Relaxed point defects in NH4Be2BO3F2 (R3)

Each is one defect in a periodic cell, named by the atoms that it adds and removes. Nearby atoms may have rearranged, and its site needn't be the most stable one. Unless it was free, the lattice is the bulk crystal's, which may come from another functional.

One B vacancy (B6Be14F14H28N7O21, net moment 1 μB), relaxed in r2SCAN+rVV10:
90
Lattice="-2.2195 -6.4071 6.2824 -6.6585 -1.2814 -6.2824 0 0 -18.8472" pbc="T T T"
O -5.763 -2.613 -21.964
Be -6.658 -1.337 -21.457
H -7.586 -4.385 -19.195
H -5.896 -4.357 -19.202
H -6.765 -2.906 -19.169
H -4.416 -1.053 -19.072
N -6.746 -3.892 -18.869
H -6.729 -3.937 -17.857
F -6.702 -6.377 -17.785
F -4.629 -2.866 -17.825
H -0.078 -0.198 -17.816
Be -4.092 -2.649 -16.514
Be -6.669 -6.42 -16.29
O -3.526 -1.307 -15.991
B -2.161 -1.298 -15.809
O -8.191 -6.359 -15.669
B -4.467 -5.088 -15.703
O -5.838 -5.027 -15.728
O -3.746 -3.904 -15.657
O -1.497 -2.487 -15.61
Be -6.822 -3.924 -15.061
Be -2.199 -3.86 -15.087
F -0.176 -0.108 -13.666
F -6.709 -3.882 -13.579
F -2.281 -3.892 -13.555
H -4.565 -1.621 -13.156
H -7.452 -6.087 -13.145
H -2.273 -5.506 -12.775
H -5.339 -3.08 -12.826
H -3.664 -3.023 -12.819
N -4.521 -2.497 -12.614
N -6.835 -6.521 -12.473
H -5.966 -5.994 -12.447
F -4.353 -5.057 -11.63
H -4.546 -2.254 -11.628
F -2.223 -1.231 -11.543
H -7.643 -6.542 -11.109
O -8.037 -6.442 -10.152
Be -4.429 -5.136 -10.133
Be -2.285 -1.393 -10.073
O -3.703 -6.53 -9.586
O -5.944 -5.019 -9.565
B -6.66 -3.851 -9.603
O -3.611 -3.892 -9.452
O -5.986 -2.652 -9.517
O -1.572 -2.724 -9.49
O -3.787 -1.245 -9.507
B -2.252 -3.919 -9.447
Be -6.733 -6.421 -9.294
Be -4.48 -2.608 -8.947
O -0.235 -0.655 -8.808
F -6.868 -6.536 -7.743
F -4.483 -2.554 -7.41
H -8.196 -5.774 -7
H -5.414 -5.609 -6.993
H -4.495 -4.203 -6.756
H -3.745 -5.714 -6.74
H -5.823 -1.81 -6.606
H -3.083 -1.724 -6.628
N -4.609 -5.195 -6.512
H -1.409 -1.75 -6.536
N -6.69 -1.379 -6.261
N -2.257 -1.251 -6.245
H -4.774 -5.249 -5.513
F -2.725 -3.619 -5.402
H -2.328 -1.321 -5.236
F -6.679 -3.977 -5.128
Be -2.265 -3.849 -3.991
Be -6.606 -3.905 -3.619
O -1.368 -2.542 -3.403
O -3.731 -1.399 -3.2
O -8.011 -6.404 -3.076
B -6.641 -6.443 -3.113
O -5.899 -5.285 -3.057
O -3.687 -3.793 -3.055
B -4.387 -2.605 -3.13
O -3.63 -6.622 -2.968
Be -2.19 -1.311 -2.707
Be -4.372 -5.115 -2.475
F -2.103 -1.409 -1.183
F -4.405 -5.128 -0.96
H -2.256 -2.962 -0.623
H -0.853 -0.569 -0.389
H -4.433 -6.671 -0.241
N -2.103 -3.859 -0.134
H -2.984 -4.318 0.087
H -1.531 -3.646 0.688
F -2.22 -6.288 1.051
Be -2.231 -6.372 2.547
O -3.789 -6.271 3.11
